Relaxed structures: AlN/Al0.4375Ga0.5625N on AlN(0001)

Each layer is strained to the substrate's lattice, and an alloy is one quasirandom cell.

A superlattice of the two layers (Al35Ga13N48), relaxed in r2SCAN:
96
Lattice="6.204 0 0 -3.102 5.3728 0 0 0 30.3095" pbc="T T T"
N 3.098 1.792 0.596
N 0.003 1.793 0.659
N -1.549 4.477 0.654
N 1.549 4.473 0.657
Al 1.557 0.898 1.23
Al 4.646 0.898 1.22
Al 0 3.582 1.243
Al 3.102 3.574 1.227
N 1.554 0.896 3.121
N 4.65 0.897 3.115
N -0.001 3.582 3.129
N 3.103 3.578 3.119
Al -0.001 1.789 3.716
Al 3.103 1.79 3.722
Al -1.552 4.477 3.719
Al 1.552 4.478 3.716
N -0.001 1.789 5.607
N 3.102 1.79 5.61
N -1.552 4.477 5.609
N 1.552 4.478 5.607
Al 1.55 0.895 6.205
Al 4.653 0.895 6.205
Al 0 3.581 6.203
Al 3.101 3.582 6.205
N 1.55 0.895 8.096
N 4.653 0.895 8.096
N 0 3.581 8.094
N 3.101 3.581 8.095
Al -0.001 1.791 8.693
Al 3.102 1.79 8.692
Al -1.551 4.477 8.691
Al 1.55 4.477 8.693
N -0.001 1.791 10.584
N 3.102 1.79 10.584
N -1.551 4.477 10.581
N 1.55 4.477 10.584
Al 1.55 0.894 11.179
Al 4.653 0.895 11.183
Al -0.002 3.582 11.181
Al 3.102 3.582 11.178
N 1.55 0.893 13.068
N 4.652 0.895 13.076
N -0.003 3.583 13.072
N 3.103 3.583 13.068
Al 0.002 1.791 13.667
Al 3.098 1.792 13.662
Al -1.553 4.478 13.674
Al 1.551 4.475 13.665
N 3.066 1.811 15.546
N 0.033 1.808 15.557
N 1.552 4.44 15.554
N -1.554 4.479 15.573
Al 1.554 0.896 16.174
Ga 4.647 0.896 16.185
Al -0.002 3.584 16.163
Al 3.102 3.579 16.172
N 0 3.585 18.05
N 1.588 0.914 18.071
N 4.616 0.913 18.136
N 3.101 3.542 18.067
Ga 0.008 1.795 18.731
Al 3.093 1.798 18.737
Ga -1.554 4.477 18.728
Ga 1.553 4.468 18.745
N 3.096 1.832 20.644
N 0.003 1.795 20.674
N -1.584 4.459 20.685
N 1.581 4.455 20.706
Ga 1.555 0.895 21.331
Ga 4.646 0.901 21.32
Ga -0.007 3.584 21.344
Al 3.105 3.578 21.315
N 3.142 3.601 23.211
N 1.52 0.875 23.294
N 4.687 0.918 23.278
N -0.035 3.564 23.305
Al 0.006 1.792 23.903
Ga 3.101 1.801 23.902
Al -1.557 4.476 23.902
Ga 1.562 4.472 23.899
N 0.036 1.808 25.8
N 3.07 1.815 25.85
N -1.556 4.477 25.815
N 1.559 4.439 25.854
Al 1.549 0.892 26.434
Al -0.005 3.58 26.419
Ga 4.658 0.9 26.453
Al 3.111 3.583 26.452
N 1.585 0.913 28.334
N 3.107 3.543 28.345
N -0.002 3.58 28.309
N 4.623 0.915 28.402
Ga 0.009 1.795 29.011
Al 3.095 1.794 28.999
Ga -1.548 4.478 29.003
Ga 1.551 4.468 29.007
